Relaxed structures from a DFT study of interstitial F next to interstitial O in Ge (Fd-3m); at the measured lattice

They can include metastable forms, forms that only their symmetry keeps from distorting, and reference structures, such as a clean host or a free molecule. Many lattices were held, and may come from another functional. Learned potentials proposed many of the starting structures, and made any amorphous part.

A supercell with the defect (1 F, 216 Ge and 1 O atoms, charge -1), relaxed in r2SCAN:
218
Lattice="-16.9712 0.0001 0 -0.0001 16.9732 0 0 0 -16.9735" pbc="T T T"
F -16.403 9.597 -16.398
Ge -16.259 0.709 -16.259
Ge -10.572 0.745 -16.257
Ge -4.944 0.699 -16.266
Ge -13.434 3.542 -16.263
Ge -7.776 3.531 -16.263
Ge -2.124 3.537 -16.269
Ge -4.985 6.33 -16.271
Ge -16.272 6.378 -16.273
Ge -10.608 6.359 -16.267
Ge -2.24 9.104 -16.26
Ge -13.435 9.196 -16.28
Ge -7.78 9.194 -16.27
Ge -10.603 12.035 -16.258
Ge -4.953 12.029 -16.282
Ge -2.101 14.818 -16.267
Ge -7.774 14.858 -16.265
Ge -13.332 14.951 -16.235
Ge -16.023 12.351 -16.027
Ge -6.356 2.119 -14.856
Ge -0.703 2.128 -14.851
Ge -14.858 4.961 -14.862
Ge -9.183 4.957 -14.855
Ge -3.535 4.952 -14.851
Ge -12.021 7.788 -14.866
Ge -6.356 7.789 -14.855
Ge -0.723 7.788 -14.862
Ge -9.19 10.613 -14.852
Ge -3.541 10.624 -14.863
Ge -6.36 13.439 -14.858
Ge -3.522 16.25 -14.87
Ge -12.01 2.14 -14.847
Ge -14.84 10.596 -14.842
Ge -12.002 13.451 -14.828
Ge -14.827 16.297 -14.832
Ge -9.18 16.278 -14.848
Ge -0.671 13.571 -14.715
Ge -13.42 0.731 -13.421
Ge -7.767 0.712 -13.432
Ge -2.122 0.704 -13.445
Ge -16.261 3.543 -13.433
Ge -4.951 3.537 -13.442
Ge -10.601 3.552 -13.431
Ge -13.444 6.377 -13.445
Ge -7.776 6.376 -13.441
Ge -2.109 6.357 -13.438
Ge -16.278 9.196 -13.433
Ge -10.615 9.202 -13.44
Ge -4.939 9.204 -13.433
Ge -13.425 12.022 -13.423
Ge -7.773 12.024 -13.437
Ge -2.095 12.025 -13.442
Ge -4.941 14.849 -13.444
Ge -10.589 14.861 -13.425
Ge -16.233 14.951 -13.331
Ge -14.843 2.139 -12.013
Ge -9.187 2.128 -12.023
Ge -3.537 2.119 -12.034
Ge -0.714 4.942 -12.016
Ge -12.024 4.968 -12.027
Ge -6.365 4.954 -12.032
Ge -14.863 7.787 -12.024
Ge -9.198 7.788 -12.032
Ge -3.527 7.772 -12.03
Ge -12.01 10.626 -12.013
Ge -6.362 10.61 -12.022
Ge -0.698 10.612 -12.009
Ge -9.178 13.442 -12.015
Ge -3.523 13.434 -12.035
Ge -14.826 13.451 -12.003
Ge -12.011 16.275 -12.013
Ge -6.353 16.265 -12.025
Ge -0.707 16.331 -11.967
Ge -16.255 0.744 -10.571
Ge -10.599 0.715 -10.599
Ge -4.946 0.707 -10.61
Ge -7.776 3.54 -10.609
Ge -2.123 3.52 -10.607
Ge -13.431 3.551 -10.6
Ge -16.266 6.359 -10.607
Ge -10.61 6.374 -10.61
Ge -4.953 6.365 -10.617
Ge -13.439 9.201 -10.616
Ge -7.786 9.196 -10.615
Ge -2.124 9.192 -10.608
Ge -16.259 12.036 -10.601
Ge -10.604 12.032 -10.602
Ge -4.946 12.028 -10.612
Ge -13.425 14.861 -10.589
Ge -7.766 14.856 -10.602
Ge -2.119 14.855 -10.607
Ge -12.02 2.128 -9.19
Ge -6.364 2.12 -9.198
Ge -0.71 2.13 -9.172
Ge -3.541 4.942 -9.208
Ge -14.851 4.957 -9.185
Ge -9.197 4.953 -9.2
Ge -12.028 7.787 -9.2
Ge -6.373 7.776 -9.208
Ge -0.708 7.777 -9.197
Ge -14.849 10.612 -9.194
Ge -9.203 10.609 -9.207
Ge -3.539 10.608 -9.198
Ge -12.013 13.443 -9.179
Ge -6.357 13.439 -9.191
Ge -0.706 13.445 -9.188
Ge -14.846 16.276 -9.181
Ge -9.187 16.267 -9.189
Ge -3.536 16.265 -9.194
Ge -13.431 0.711 -7.767
Ge -7.776 0.706 -7.775
Ge -2.12 0.695 -7.77
Ge -16.262 3.532 -7.773
Ge -10.608 3.54 -7.776
Ge -4.95 3.528 -7.782
Ge -13.439 6.376 -7.775
Ge -7.784 6.362 -7.785
Ge -2.128 6.352 -7.794
Ge -16.268 9.193 -7.78
Ge -10.614 9.196 -7.787
Ge -4.965 9.188 -7.796
Ge -13.438 12.024 -7.773
Ge -7.802 12.023 -7.801
Ge -2.126 12.022 -7.781
Ge -16.265 14.857 -7.771
Ge -10.602 14.856 -7.765
Ge -4.944 14.851 -7.773
Ge -14.853 2.117 -6.357
Ge -9.196 2.119 -6.365
Ge -3.539 2.111 -6.366
Ge -6.371 4.942 -6.374
Ge -0.713 4.934 -6.38
Ge -12.028 4.952 -6.367
Ge -14.851 7.789 -6.357
Ge -9.205 7.775 -6.376
Ge -3.552 7.764 -6.393
Ge -12.018 10.61 -6.366
Ge -6.404 10.601 -6.408
Ge -0.715 10.604 -6.369
Ge -14.856 13.436 -6.36
Ge -9.189 13.439 -6.36
Ge -3.534 13.436 -6.36
Ge -12.023 16.264 -6.354
Ge -6.361 16.264 -6.363
Ge -0.712 16.255 -6.351
Ge -13.441 3.534 -4.951
Ge -7.782 3.528 -4.95
Ge -2.125 3.523 -4.953
Ge -16.271 6.333 -4.981
Ge -10.616 6.364 -4.953
Ge -4.961 6.356 -4.96
Ge -7.795 9.188 -4.964
Ge -2.156 9.18 -4.985
Ge -5.015 12.021 -5.011
Ge -16.265 0.698 -4.942
Ge -10.611 0.707 -4.945
Ge -4.945 0.694 -4.944
Ge -13.431 9.205 -4.94
Ge -16.282 12.028 -4.949
Ge -10.611 12.028 -4.946
Ge -13.445 14.848 -4.94
Ge -2.107 14.827 -4.926
Ge -7.776 14.852 -4.944
Ge -0.731 7.736 -3.608
Ge -6.391 7.765 -3.553
Ge -3.631 10.594 -3.635
Ge -12.031 2.118 -3.537
Ge -6.362 2.112 -3.54
Ge -0.708 2.114 -3.533
Ge -9.204 4.941 -3.542
Ge -3.543 4.94 -3.546
Ge -14.848 4.95 -3.539
Ge -12.027 7.772 -3.53
Ge -14.856 10.626 -3.542
Ge -9.196 10.607 -3.542
Ge -12.03 13.435 -3.525
Ge -6.361 13.438 -3.536
Ge -0.737 13.381 -3.492
Ge -14.867 16.249 -3.523
Ge -9.191 16.267 -3.537
Ge -3.53 16.25 -3.531
Ge -16.255 9.108 -2.235
Ge -4.983 9.18 -2.155
Ge -2.203 11.892 -2.198
Ge -13.445 0.703 -2.12
Ge -7.769 0.695 -2.119
Ge -2.116 0.691 -2.115
Ge -16.268 3.535 -2.123
Ge -10.605 3.519 -2.121
Ge -4.952 3.523 -2.123
Ge -13.435 6.352 -2.11
Ge -7.793 6.351 -2.126
Ge -2.135 6.357 -2.133
Ge -10.607 9.191 -2.123
Ge -13.437 12.025 -2.094
Ge -7.783 12.022 -2.125
Ge -16.265 14.818 -2.098
Ge -4.929 14.828 -2.105
Ge -10.606 14.856 -2.117
Ge -0.847 10.323 -0.846
Ge -14.848 2.127 -0.705
Ge -9.17 2.128 -0.71
Ge -3.53 2.114 -0.709
Ge -12.01 4.94 -0.714
Ge -6.38 4.931 -0.714
Ge -0.708 4.955 -0.711
Ge -3.611 7.731 -0.732
Ge -14.855 7.784 -0.726
Ge -9.193 7.776 -0.709
Ge -12.006 10.61 -0.699
Ge -6.366 10.605 -0.718
Ge -9.187 13.444 -0.706
Ge -3.493 13.382 -0.737
Ge -14.709 13.569 -0.675
Ge -11.964 16.329 -0.708
Ge -6.349 16.256 -0.711
Ge -0.697 16.256 -0.698
O -0.295 11.934 -0.281
